Relaxed structures: Fm-3m BaO(100) on I4/mcm AgAuF4(100)

4 cells of BaO(100) on 1 of AgAuF4(100), with [001] along [010]; the film is strained by +1.9% and −2.1% in the plane and +0.3% along its normal. The learned potential PET-MAD placed the film on the substrate, for up to three pairs of terminations. DFT then relaxed up to 6 Å on each side of the interface, with the rest of the substrate held and the rest of the film rigid, and the same atoms of each slab alone.

The interface (16 Ag, 16 Au, 28 Ba, 64 F and 28 O atoms), relaxed in r2SCAN+rVV10:
152
Lattice="5.6233 0 0 0 10.8029 0 0 0 53.76" pbc="T T F"
F 4.431 1.355 6.573
F 1.191 4.026 6.576
F 1.2 6.756 6.572
F 4.446 9.42 6.576
Ag 2.811 2.695 7.546
Au 0.156 5.396 7.466
Au 5.474 10.796 7.465
Ag 2.811 8.097 7.555
F 0.91 1.361 8.373
F 4.703 4.039 8.375
F 4.717 6.763 8.374
F 0.927 9.444 8.379
F 3.752 1.381 9.427
F 1.873 4.013 9.428
F 1.869 6.78 9.429
F 3.756 9.418 9.432
Ag 5.623 2.698 10.339
Ag 0.002 8.1 10.337
Au 2.776 0 10.395
Au 2.847 5.399 10.394
F 1.805 1.383 11.362
F 3.823 4.02 11.363
F 3.82 6.782 11.361
F 1.8 9.424 11.365
F 4.64 1.384 12.264
F 0.983 4.018 12.264
F 0.983 6.785 12.264
F 4.64 9.419 12.264
Au 0 0 13.247
Ag 2.812 2.701 13.247
Au 0 5.401 13.247
Ag 2.812 8.102 13.247
F 0.983 1.384 14.23
F 4.64 4.018 14.23
F 4.64 6.785 14.23
F 0.983 9.419 14.23
F 3.795 1.384 15.075
F 1.828 4.018 15.075
F 1.828 6.785 15.075
F 3.795 9.419 15.075
Au 2.812 0 16.059
Ag 0 2.701 16.059
Au 2.812 5.401 16.059
Ag 0 8.102 16.059
F 1.828 1.384 17.042
F 3.795 4.018 17.042
F 3.795 6.785 17.042
F 1.828 9.419 17.042
F 4.64 1.384 17.887
F 0.983 4.018 17.887
F 0.983 6.785 17.887
F 4.64 9.419 17.887
Au 0 0 18.87
Ag 2.812 2.701 18.87
Au 0 5.401 18.87
Ag 2.812 8.102 18.87
F 0.983 1.384 19.854
F 4.64 4.018 19.854
F 4.64 6.785 19.854
F 0.983 9.419 19.854
F 3.795 1.384 20.699
F 1.828 4.018 20.699
F 1.828 6.785 20.699
F 3.795 9.419 20.699
Au 2.812 0 21.682
Ag 0 2.701 21.682
Au 2.812 5.401 21.682
Ag 0 8.102 21.682
F 1.828 1.384 22.665
F 3.795 4.018 22.665
F 3.795 6.785 22.665
F 1.828 9.419 22.665
F 0.987 4.028 23.539
F 0.994 6.784 23.538
F 4.617 1.385 23.582
F 4.622 9.424 23.582
Au 5.608 0.006 24.548
Au 0.012 5.409 24.51
Ag 2.813 2.693 24.567
Ag 2.819 8.123 24.569
F 0.972 1.383 25.519
F 4.642 4.039 25.484
F 4.649 6.782 25.487
F 0.979 9.435 25.518
F 1.823 3.974 26.417
F 1.83 6.853 26.417
F 3.801 1.422 26.597
F 3.813 9.411 26.611
Ag 0.001 2.781 27.339
Ag 0.008 8.038 27.346
Au 2.868 5.411 27.393
Au 2.694 0.013 27.47
F 1.495 1.383 28.335
F 1.497 9.443 28.337
F 4.024 4.018 28.361
F 4.026 6.801 28.36
Ba 5.586 0.01 30.3
Ba 2.746 2.712 30.347
Ba 5.519 5.41 30.309
Ba 2.747 8.109 30.345
O 2.963 0.01 30.639
O 5.572 2.707 30.597
O 5.574 8.114 30.595
O 2.528 5.411 30.657
Ba 2.76 0.009 33.157
O 5.603 0.009 33.172
O 2.743 2.709 33.203
Ba 5.553 2.709 33.152
Ba 2.719 5.411 33.166
O 5.494 5.411 33.174
O 2.743 8.113 33.202
Ba 5.553 8.113 33.151
O 2.741 0.009 35.948
Ba 5.552 0.009 35.948
Ba 2.741 2.71 35.948
O 5.552 2.71 35.948
O 2.741 5.411 35.948
Ba 5.552 5.411 35.948
Ba 2.741 8.112 35.948
O 5.552 8.112 35.948
Ba 2.741 0.009 38.715
O 5.552 0.009 38.715
O 2.741 2.71 38.715
Ba 5.552 2.71 38.715
Ba 2.741 5.411 38.715
O 5.552 5.411 38.715
O 2.741 8.112 38.715
Ba 5.552 8.112 38.715
O 2.741 0.009 41.483
Ba 5.552 0.009 41.483
Ba 2.741 2.71 41.483
O 5.552 2.71 41.483
O 2.741 5.411 41.483
Ba 5.552 5.411 41.483
Ba 2.741 8.112 41.483
O 5.552 8.112 41.483
Ba 2.746 0.011 44.264
O 5.536 0.01 44.324
O 2.724 2.71 44.324
Ba 5.557 2.712 44.264
Ba 2.746 5.413 44.264
O 5.536 5.411 44.324
O 2.724 8.112 44.324
Ba 5.557 8.113 44.264
O 5.547 2.698 46.858
O 2.736 5.399 46.858
O 5.547 8.1 46.858
O 2.736 10.8 46.858
Ba 5.551 0.006 46.999
Ba 2.739 2.707 46.999
Ba 5.551 5.408 46.999
Ba 2.739 8.108 46.999

The strained slab of Fm-3m BaO(100) alone (28 Ba and 28 O atoms), relaxed in r2SCAN+rVV10:
56
Lattice="5.6233 0 0 0 10.8029 0 0 0 30.24" pbc="T T F"
Ba 5.528 0.01 6.847
Ba 2.717 2.71 6.846
Ba 5.524 5.411 6.848
Ba 2.715 8.112 6.845
O 2.782 0.013 6.983
O 5.596 2.715 6.984
O 2.789 5.414 6.985
O 5.598 8.116 6.983
O 5.536 0.015 9.499
O 2.727 2.714 9.496
O 5.536 5.416 9.5
O 2.727 8.115 9.495
Ba 2.713 0.013 9.579
Ba 5.526 2.715 9.579
Ba 2.712 5.414 9.579
Ba 5.525 8.115 9.578
O 2.726 0.015 12.361
Ba 5.537 0.015 12.361
Ba 2.726 2.716 12.361
O 5.537 2.716 12.361
O 2.726 5.417 12.361
Ba 5.537 5.417 12.361
Ba 2.726 8.117 12.361
O 5.537 8.117 12.361
Ba 2.726 0.015 15.129
O 5.537 0.015 15.129
O 2.726 2.716 15.129
Ba 5.537 2.716 15.129
Ba 2.726 5.417 15.129
O 5.537 5.417 15.129
O 2.726 8.117 15.129
Ba 5.537 8.117 15.129
O 2.726 0.015 17.897
Ba 5.537 0.015 17.897
Ba 2.726 2.716 17.897
O 5.537 2.716 17.897
O 2.726 5.417 17.897
Ba 5.537 5.417 17.897
Ba 2.726 8.117 17.897
O 5.537 8.117 17.897
Ba 2.731 0.017 20.678
O 5.521 0.015 20.738
O 2.709 2.716 20.738
Ba 5.542 2.718 20.678
Ba 2.731 5.418 20.678
O 5.521 5.417 20.738
O 2.709 8.117 20.738
Ba 5.542 8.119 20.678
O 2.721 0.003 23.271
O 5.532 2.704 23.271
O 2.721 5.404 23.271
O 5.532 8.105 23.271
Ba 5.536 0.012 23.413
Ba 2.724 2.713 23.413
Ba 5.536 5.413 23.413
Ba 2.724 8.114 23.413
